Relaxed structures from a DFT study of these cases:
- the reaction BuSH → C4H9S* + H* (by C-H scission; BuSH = butanethiol) on bare Ru(0001)
- the reaction BuSH → SBu* + H* (by S-H scission; BuSH = butanethiol) on bare Ru(0001)
- butanethiol adsorbed on bare Ru(0001)

They can include metastable forms and reference structures, such as a clean host or a free molecule. Learned potentials proposed many of the starting structures, and made any amorphous part.

A slab (C4H10Ru64S), relaxed in r2SCAN+rVV10 with the first 32 atoms held:
79
Lattice="10.788 0 0 -5.394 9.3427 0 0 0 27.5" pbc="T T F"
Ru 0 1.557 6
Ru 2.697 1.557 6
Ru 5.394 1.557 6
Ru 8.091 1.557 6
Ru -1.348 3.893 6
Ru 1.348 3.893 6
Ru 4.045 3.893 6
Ru 6.743 3.893 6
Ru -2.697 6.228 6
Ru 0 6.228 6
Ru 2.697 6.228 6
Ru 5.394 6.228 6
Ru -4.045 8.564 6
Ru -1.348 8.564 6
Ru 1.348 8.564 6
Ru 4.045 8.564 6
Ru 1.348 0.779 8.126
Ru 4.045 0.779 8.126
Ru 6.743 0.779 8.126
Ru 9.44 0.779 8.126
Ru 0 3.114 8.126
Ru 2.697 3.114 8.126
Ru 5.394 3.114 8.126
Ru 8.091 3.114 8.126
Ru -1.348 5.45 8.126
Ru 1.348 5.45 8.126
Ru 4.045 5.45 8.126
Ru 6.743 5.45 8.126
Ru -2.697 7.786 8.126
Ru 0 7.786 8.126
Ru 2.697 7.786 8.126
Ru 5.394 7.786 8.126
Ru -0.003 1.558 10.249
Ru 2.696 1.555 10.243
Ru 1.343 3.897 10.246
Ru -4.041 8.554 10.244
Ru -1.352 8.566 10.249
Ru 5.389 1.558 10.253
Ru 8.093 1.561 10.255
Ru -1.354 3.902 10.253
Ru 4.049 3.898 10.252
Ru 6.74 3.891 10.256
Ru -2.696 6.231 10.262
Ru -0.003 6.229 10.251
Ru 2.692 6.229 10.252
Ru 5.388 6.23 10.254
Ru 1.344 8.565 10.252
Ru 4.046 8.568 10.253
Ru 4.057 0.779 12.303
Ru 6.737 0.783 12.303
Ru 9.385 0.754 12.299
Ru 5.395 3.112 12.303
Ru 8.072 3.117 12.301
Ru 2.742 3.151 12.283
Ru -1.353 5.469 12.305
Ru 1.348 5.47 12.299
Ru 4.04 5.458 12.302
Ru 6.737 5.453 12.304
Ru -2.691 7.776 12.301
Ru -0.006 7.787 12.306
Ru 2.694 7.786 12.3
Ru 5.387 7.772 12.298
Ru 1.334 0.765 12.353
Ru -0.018 3.12 12.373
S 0.766 1.96 14.235
H 3.319 0.881 14.814
H 2.576 3.339 14.823
H -0.057 1.403 15.166
C 2.086 2.53 15.386
H 5.642 0.399 15.627
H 4.771 2.735 15.612
C 3.072 1.436 15.735
C 4.364 2.001 16.319
H 1.588 2.974 16.251
H 2.619 0.708 16.416
C 5.393 0.907 16.564
H 6.316 1.318 16.975
H 4.152 2.543 17.246
H 5.015 0.155 17.261

A slab (C4H10Ru64S), relaxed in r2SCAN+rVV10 with the first 32 atoms held:
79
Lattice="10.788 0 0 -5.394 9.3427 0 0 0 27.5" pbc="T T F"
Ru 0 1.557 6
Ru 2.697 1.557 6
Ru 5.394 1.557 6
Ru 8.091 1.557 6
Ru -1.348 3.893 6
Ru 1.348 3.893 6
Ru 4.045 3.893 6
Ru 6.743 3.893 6
Ru -2.697 6.228 6
Ru 0 6.228 6
Ru 2.697 6.228 6
Ru 5.394 6.228 6
Ru -4.045 8.564 6
Ru -1.348 8.564 6
Ru 1.348 8.564 6
Ru 4.045 8.564 6
Ru 1.348 0.779 8.126
Ru 4.045 0.779 8.126
Ru 6.743 0.779 8.126
Ru 9.44 0.779 8.126
Ru 0 3.114 8.126
Ru 2.697 3.114 8.126
Ru 5.394 3.114 8.126
Ru 8.091 3.114 8.126
Ru -1.348 5.45 8.126
Ru 1.348 5.45 8.126
Ru 4.045 5.45 8.126
Ru 6.743 5.45 8.126
Ru -2.697 7.786 8.126
Ru 0 7.786 8.126
Ru 2.697 7.786 8.126
Ru 5.394 7.786 8.126
Ru 5.391 1.558 10.246
Ru 8.101 1.558 10.246
Ru -4.046 8.566 10.25
Ru -1.353 8.566 10.247
Ru 1.35 8.564 10.244
Ru 4.043 8.567 10.249
Ru -0.001 1.556 10.261
Ru 2.687 1.558 10.252
Ru -1.353 3.897 10.256
Ru 1.349 3.895 10.256
Ru 4.041 3.891 10.252
Ru 6.742 3.892 10.252
Ru -2.699 6.232 10.255
Ru -0.003 6.226 10.256
Ru 2.695 6.233 10.253
Ru 5.393 6.232 10.25
Ru 1.33 0.777 12.304
Ru 9.452 0.775 12.301
Ru -0.001 3.116 12.304
Ru 2.678 3.129 12.299
Ru 8.102 3.129 12.301
Ru 5.388 3.18 12.294
Ru -1.357 5.456 12.306
Ru 1.35 5.456 12.305
Ru 4.04 5.455 12.299
Ru 6.741 5.457 12.302
Ru -0.003 7.735 12.288
Ru -2.707 7.776 12.304
Ru 2.701 7.777 12.3
Ru 5.391 7.79 12.306
Ru 4.03 0.79 12.372
Ru 6.752 0.783 12.354
S 5.427 0.846 14.233
H 7.627 2.526 14.815
H 5.119 3.108 14.803
H 0.104 9.209 15.178
C 5.579 2.286 15.373
H -1.59 4.299 15.608
H 6.738 4.723 15.554
C 7.015 2.607 15.73
H 4.941 2.08 16.236
C 7.163 4.021 16.283
H 7.415 1.866 16.43
C -2.166 4.372 16.536
H -2.063 5.391 16.912
H 6.577 4.13 17.202
H -1.714 3.694 17.264

A slab (C4H10Ru64S), relaxed in r2SCAN+rVV10 with the first 32 atoms held:
79
Lattice="10.788 0 0 -5.394 9.3427 0 0 0 27.5" pbc="T T F"
Ru 0 1.557 6
Ru 2.697 1.557 6
Ru 5.394 1.557 6
Ru 8.091 1.557 6
Ru -1.348 3.893 6
Ru 1.348 3.893 6
Ru 4.045 3.893 6
Ru 6.743 3.893 6
Ru -2.697 6.228 6
Ru 0 6.228 6
Ru 2.697 6.228 6
Ru 5.394 6.228 6
Ru -4.045 8.564 6
Ru -1.348 8.564 6
Ru 1.348 8.564 6
Ru 4.045 8.564 6
Ru 1.348 0.779 8.126
Ru 4.045 0.779 8.126
Ru 6.743 0.779 8.126
Ru 9.44 0.779 8.126
Ru 0 3.114 8.126
Ru 2.697 3.114 8.126
Ru 5.394 3.114 8.126
Ru 8.091 3.114 8.126
Ru -1.348 5.45 8.126
Ru 1.348 5.45 8.126
Ru 4.045 5.45 8.126
Ru 6.743 5.45 8.126
Ru -2.697 7.786 8.126
Ru 0 7.786 8.126
Ru 2.697 7.786 8.126
Ru 5.394 7.786 8.126
Ru 2.698 1.559 10.222
Ru 5.399 1.555 10.247
Ru 8.087 1.558 10.25
Ru 2.694 6.229 10.249
Ru 1.345 8.565 10.248
Ru -0.006 1.554 10.254
Ru -1.354 3.898 10.254
Ru 1.35 3.895 10.259
Ru 4.04 3.897 10.262
Ru 6.747 3.9 10.258
Ru -2.7 6.222 10.251
Ru -0.002 6.229 10.255
Ru 5.39 6.227 10.25
Ru -4.055 8.568 10.262
Ru -1.347 8.566 10.252
Ru 4.045 8.566 10.252
Ru 4.099 0.749 12.338
Ru 6.741 0.776 12.299
Ru 9.41 0.788 12.318
Ru -0.043 3.15 12.296
Ru 5.431 3.138 12.294
Ru 8.093 3.109 12.301
Ru -1.345 5.454 12.302
Ru 1.34 5.463 12.302
Ru 4.044 5.466 12.3
Ru 6.736 5.458 12.301
Ru -2.691 7.738 12.297
Ru 0.003 7.782 12.3
Ru 2.684 7.783 12.303
Ru 5.377 7.759 12.32
Ru 1.315 0.764 12.381
Ru 2.694 3.179 12.356
H 0.009 0.002 13.404
S 2.75 1.537 13.991
H -3.421 8.365 15.132
H -1.673 8.479 15.282
C 2.679 0.95 15.737
C -2.617 8.78 15.754
H 1.732 1.32 16.135
H 3.511 1.436 16.252
H -3.432 6.249 16.495
H -1.68 6.341 16.64
C -2.619 6.661 17.097
C -2.705 8.182 17.154
H -3.645 8.487 17.625
H -1.898 8.581 17.777
H -2.679 6.22 18.093

A slab (C4H10Ru64S), relaxed in r2SCAN+rVV10 with the first 32 atoms held:
79
Lattice="10.788 0 0 -5.394 9.3427 0 0 0 27.5" pbc="T T F"
Ru 0 1.557 6
Ru 2.697 1.557 6
Ru 5.394 1.557 6
Ru 8.091 1.557 6
Ru -1.348 3.893 6
Ru 1.348 3.893 6
Ru 4.045 3.893 6
Ru 6.743 3.893 6
Ru -2.697 6.228 6
Ru 0 6.228 6
Ru 2.697 6.228 6
Ru 5.394 6.228 6
Ru -4.045 8.564 6
Ru -1.348 8.564 6
Ru 1.348 8.564 6
Ru 4.045 8.564 6
Ru 1.348 0.779 8.126
Ru 4.045 0.779 8.126
Ru 6.743 0.779 8.126
Ru 9.44 0.779 8.126
Ru 0 3.114 8.126
Ru 2.697 3.114 8.126
Ru 5.394 3.114 8.126
Ru 8.091 3.114 8.126
Ru -1.348 5.45 8.126
Ru 1.348 5.45 8.126
Ru 4.045 5.45 8.126
Ru 6.743 5.45 8.126
Ru -2.697 7.786 8.126
Ru 0 7.786 8.126
Ru 2.697 7.786 8.126
Ru 5.394 7.786 8.126
Ru -0.003 1.558 10.247
Ru 2.706 1.558 10.248
Ru -4.044 8.564 10.244
Ru -1.351 8.567 10.249
Ru 1.348 8.567 10.249
Ru 4.04 8.566 10.248
Ru 5.393 1.555 10.261
Ru 8.08 1.558 10.251
Ru -1.353 3.891 10.252
Ru 1.349 3.891 10.253
Ru 4.041 3.897 10.254
Ru 6.743 3.896 10.255
Ru -2.699 6.233 10.254
Ru -0.001 6.231 10.253
Ru 2.694 6.232 10.255
Ru 5.39 6.226 10.256
Ru 4.057 0.776 12.302
Ru 6.725 0.777 12.304
Ru 2.709 3.127 12.3
Ru 5.392 3.116 12.303
Ru 8.072 3.128 12.299
Ru -0.005 3.177 12.295
Ru -1.354 5.454 12.299
Ru 1.345 5.455 12.304
Ru 4.039 5.454 12.304
Ru 6.743 5.455 12.304
Ru 5.391 7.733 12.288
Ru -2.692 7.776 12.301
Ru -0.005 7.79 12.305
Ru 2.687 7.777 12.302
Ru 1.357 0.787 12.358
Ru 9.422 0.789 12.37
S 0.018 0.824 14.23
H -0.17 3.088 14.824
H 2.243 2.426 15.162
H 5.462 9.166 15.155
H 2.289 4.964 15.295
C 0.132 2.216 15.422
H 0.565 5.051 15.642
C 1.527 2.367 15.994
C 1.548 4.921 16.101
H -0.635 2.045 16.182
H 1.783 1.47 16.567
H 1.718 5.78 16.753
C 1.665 3.613 16.873
H 2.643 3.568 17.36
H 0.92 3.579 17.676

A slab (C4H10Ru64S), relaxed in r2SCAN+rVV10 with the first 32 atoms held:
79
Lattice="10.788 0 0 -5.394 9.3427 0 0 0 27.5" pbc="T T F"
Ru 0 1.557 6
Ru 2.697 1.557 6
Ru 5.394 1.557 6
Ru 8.091 1.557 6
Ru -1.348 3.893 6
Ru 1.348 3.893 6
Ru 4.045 3.893 6
Ru 6.743 3.893 6
Ru -2.697 6.228 6
Ru 0 6.228 6
Ru 2.697 6.228 6
Ru 5.394 6.228 6
Ru -4.045 8.564 6
Ru -1.348 8.564 6
Ru 1.348 8.564 6
Ru 4.045 8.564 6
Ru 1.348 0.779 8.126
Ru 4.045 0.779 8.126
Ru 6.743 0.779 8.126
Ru 9.44 0.779 8.126
Ru 0 3.114 8.126
Ru 2.697 3.114 8.126
Ru 5.394 3.114 8.126
Ru 8.091 3.114 8.126
Ru -1.348 5.45 8.126
Ru 1.348 5.45 8.126
Ru 4.045 5.45 8.126
Ru 6.743 5.45 8.126
Ru -2.697 7.786 8.126
Ru 0 7.786 8.126
Ru 2.697 7.786 8.126
Ru 5.394 7.786 8.126
Ru -0.004 1.56 10.222
Ru -1.353 3.901 10.247
Ru -0.002 6.229 10.248
Ru 1.348 8.566 10.249
Ru 2.697 1.551 10.262
Ru 5.395 1.56 10.25
Ru 8.089 1.555 10.264
Ru 1.345 3.898 10.253
Ru 4.05 3.898 10.253
Ru 6.734 3.897 10.26
Ru -2.698 6.228 10.25
Ru 2.694 6.232 10.256
Ru 5.39 6.224 10.254
Ru -4.04 8.563 10.251
Ru -1.352 8.567 10.253
Ru 4.041 8.57 10.26
Ru 4.073 0.783 12.32
Ru 6.726 0.775 12.301
Ru 2.731 3.15 12.302
Ru 5.389 3.11 12.302
Ru 8.049 3.14 12.295
Ru -0.004 3.182 12.335
Ru -1.349 5.457 12.298
Ru 1.345 5.464 12.3
Ru 4.038 5.458 12.301
Ru 6.743 5.46 12.301
Ru 5.382 7.736 12.295
Ru -2.697 7.764 12.318
Ru 0.007 7.782 12.303
Ru 2.686 7.779 12.301
Ru 9.389 0.749 12.356
Ru 1.37 0.764 12.374
H 2.689 0.016 13.4
S 0.01 1.632 14.001
H 2.562 2.454 14.856
H 1.532 3.798 15.341
C 1.874 2.803 15.645
C 0.689 1.86 15.705
H 0.963 0.858 16.042
H 4.523 3.466 16.016
H -0.131 2.245 16.314
H 3.537 4.828 16.538
C 3.854 3.818 16.806
C 2.654 2.89 16.953
H 2.99 1.889 17.241
H 4.428 3.878 17.732
H 1.997 3.244 17.754

A slab (C4H10Ru64S), relaxed in r2SCAN+rVV10 with the first 32 atoms held:
79
Lattice="10.788 0 0 -5.394 9.3427 0 0 0 27.5" pbc="T T F"
Ru 0 1.557 6
Ru 2.697 1.557 6
Ru 5.394 1.557 6
Ru 8.091 1.557 6
Ru -1.348 3.893 6
Ru 1.348 3.893 6
Ru 4.045 3.893 6
Ru 6.743 3.893 6
Ru -2.697 6.228 6
Ru 0 6.228 6
Ru 2.697 6.228 6
Ru 5.394 6.228 6
Ru -4.045 8.564 6
Ru -1.348 8.564 6
Ru 1.348 8.564 6
Ru 4.045 8.564 6
Ru 1.348 0.779 8.126
Ru 4.045 0.779 8.126
Ru 6.743 0.779 8.126
Ru 9.44 0.779 8.126
Ru 0 3.114 8.126
Ru 2.697 3.114 8.126
Ru 5.394 3.114 8.126
Ru 8.091 3.114 8.126
Ru -1.348 5.45 8.126
Ru 1.348 5.45 8.126
Ru 4.045 5.45 8.126
Ru 6.743 5.45 8.126
Ru -2.697 7.786 8.126
Ru 0 7.786 8.126
Ru 2.697 7.786 8.126
Ru 5.394 7.786 8.126
Ru -1.351 3.896 10.246
Ru 4.047 3.898 10.246
Ru 6.743 3.893 10.249
Ru 5.389 6.233 10.245
Ru -4.045 8.563 10.25
Ru -0.001 1.559 10.252
Ru 2.692 1.559 10.254
Ru 5.39 1.558 10.257
Ru 8.09 1.559 10.259
Ru 1.346 3.892 10.252
Ru -2.698 6.23 10.253
Ru -0.003 6.229 10.258
Ru 2.695 6.228 10.257
Ru -1.352 8.565 10.259
Ru 1.348 8.564 10.253
Ru 4.043 8.566 10.258
Ru 1.352 0.784 12.301
Ru 4.037 0.78 12.306
Ru 6.736 0.785 12.303
Ru 9.435 0.79 12.307
Ru -0.005 3.118 12.307
Ru 2.698 3.12 12.304
Ru 5.386 3.089 12.294
Ru 8.099 3.094 12.295
Ru 1.344 5.447 12.304
Ru 4.018 5.448 12.293
Ru -1.327 5.452 12.3
Ru -2.68 7.809 12.299
Ru -0.004 7.787 12.304
Ru 2.687 7.784 12.304
Ru 5.386 7.808 12.303
Ru 6.74 5.449 12.377
H 5.451 7.874 14.524
S 6.779 5.369 14.734
H 4.369 5.535 14.851
H 9.512 0.623 15.016
H 6.596 4.061 15.031
H 3.063 7.668 15.038
C 5.187 5.943 15.462
C 5.141 7.454 15.509
C 3.755 7.991 15.832
C 9.137 0.165 15.941
H 8.127 0.545 16.104
H 5.888 7.836 16.213
H 5.125 5.51 16.464
H 9.775 0.512 16.757
H 3.385 7.537 16.759

A slab (C4H10Ru64S), relaxed in r2SCAN+rVV10 with the first 32 atoms held:
79
Lattice="10.788 0 0 -5.394 9.3427 0 0 0 27.5" pbc="T T F"
Ru 0 1.557 6
Ru 2.697 1.557 6
Ru 5.394 1.557 6
Ru 8.091 1.557 6
Ru -1.348 3.893 6
Ru 1.348 3.893 6
Ru 4.045 3.893 6
Ru 6.743 3.893 6
Ru -2.697 6.228 6
Ru 0 6.228 6
Ru 2.697 6.228 6
Ru 5.394 6.228 6
Ru -4.045 8.564 6
Ru -1.348 8.564 6
Ru 1.348 8.564 6
Ru 4.045 8.564 6
Ru 1.348 0.779 8.126
Ru 4.045 0.779 8.126
Ru 6.743 0.779 8.126
Ru 9.44 0.779 8.126
Ru 0 3.114 8.126
Ru 2.697 3.114 8.126
Ru 5.394 3.114 8.126
Ru 8.091 3.114 8.126
Ru -1.348 5.45 8.126
Ru 1.348 5.45 8.126
Ru 4.045 5.45 8.126
Ru 6.743 5.45 8.126
Ru -2.697 7.786 8.126
Ru 0 7.786 8.126
Ru 2.697 7.786 8.126
Ru 5.394 7.786 8.126
Ru 5.391 1.56 10.239
Ru 8.097 1.559 10.248
Ru 4.04 3.889 10.236
Ru 6.742 3.892 10.24
Ru -4.042 8.566 10.243
Ru 1.347 8.563 10.242
Ru -0.001 1.555 10.26
Ru 2.687 1.559 10.253
Ru -1.349 3.895 10.256
Ru 1.343 3.894 10.255
Ru -2.699 6.234 10.258
Ru -0.005 6.226 10.255
Ru 2.698 6.23 10.266
Ru 5.389 6.23 10.252
Ru -1.356 8.562 10.255
Ru 4.044 8.565 10.255
Ru 1.333 0.776 12.302
Ru 6.764 0.768 12.338
Ru 9.448 0.786 12.3
Ru 0 3.112 12.304
Ru 2.66 3.133 12.291
Ru 8.117 3.124 12.293
Ru 5.397 3.156 12.335
Ru 1.339 5.446 12.302
Ru 4.02 5.446 12.312
Ru -1.347 5.456 12.299
Ru 6.756 5.462 12.3
Ru -0.005 7.737 12.29
Ru -2.706 7.78 12.302
Ru 2.685 7.78 12.322
Ru 5.405 7.804 12.323
Ru 4.019 0.77 12.353
H 4.045 6.999 13.387
S 5.41 1.122 14.174
H 6.617 5.347 14.428
C 5.47 2.878 14.483
H 7.615 3.006 14.69
H 4.539 3.182 14.967
C 6.705 3.34 15.228
H 5.458 0.428 15.369
C 6.756 4.847 15.415
H -1.883 5.05 15.389
H 5.891 5.184 15.997
C -2.73 5.333 16.023
H -2.722 6.42 16.123
H 6.765 2.863 16.219
H -2.572 4.895 17.012

A slab (C4H10Ru64S), relaxed in r2SCAN+rVV10 with the first 32 atoms held:
79
Lattice="10.788 0 0 -5.394 9.3427 0 0 0 27.5" pbc="T T F"
Ru 0 1.557 6
Ru 2.697 1.557 6
Ru 5.394 1.557 6
Ru 8.091 1.557 6
Ru -1.348 3.893 6
Ru 1.348 3.893 6
Ru 4.045 3.893 6
Ru 6.743 3.893 6
Ru -2.697 6.228 6
Ru 0 6.228 6
Ru 2.697 6.228 6
Ru 5.394 6.228 6
Ru -4.045 8.564 6
Ru -1.348 8.564 6
Ru 1.348 8.564 6
Ru 4.045 8.564 6
Ru 1.348 0.779 8.126
Ru 4.045 0.779 8.126
Ru 6.743 0.779 8.126
Ru 9.44 0.779 8.126
Ru 0 3.114 8.126
Ru 2.697 3.114 8.126
Ru 5.394 3.114 8.126
Ru 8.091 3.114 8.126
Ru -1.348 5.45 8.126
Ru 1.348 5.45 8.126
Ru 4.045 5.45 8.126
Ru 6.743 5.45 8.126
Ru -2.697 7.786 8.126
Ru 0 7.786 8.126
Ru 2.697 7.786 8.126
Ru 5.394 7.786 8.126
Ru -0.001 1.559 10.249
Ru 2.694 1.558 10.245
Ru -1.355 3.902 10.25
Ru 1.345 3.897 10.248
Ru 4.047 3.896 10.249
Ru -4.042 8.556 10.244
Ru 1.343 8.565 10.25
Ru 5.39 1.558 10.256
Ru 8.092 1.561 10.255
Ru 6.739 3.891 10.257
Ru -2.696 6.231 10.261
Ru -0.003 6.231 10.25
Ru 2.693 6.23 10.252
Ru 5.389 6.232 10.253
Ru -1.351 8.565 10.253
Ru 4.046 8.567 10.252
Ru 4.052 0.783 12.318
Ru 6.749 0.781 12.299
Ru 9.382 0.752 12.298
Ru 5.397 3.121 12.3
Ru 8.071 3.118 12.3
Ru 2.738 3.161 12.284
Ru -1.355 5.47 12.304
Ru 1.351 5.47 12.301
Ru 4.039 5.453 12.302
Ru 6.738 5.454 12.304
Ru -2.697 7.764 12.298
Ru -0.001 7.78 12.305
Ru 2.691 7.789 12.301
Ru 5.388 7.774 12.298
Ru 1.331 0.763 12.352
Ru -0.017 3.122 12.373
S 0.724 1.949 14.226
H 3.52 0.602 14.406
H 2.552 3.233 15.012
H -0.16 1.382 15.095
H 4.561 1.754 15.267
C 3.87 0.919 15.418
C 1.887 2.532 15.531
H 0.057 8.789 15.469
H -1.48 8.215 16.117
C -0.817 9.081 16.057
C 2.651 1.396 16.199
H 1.27 3.101 16.23
H 1.976 0.553 16.388
H -0.481 9.327 17.068
H 2.98 1.747 17.183
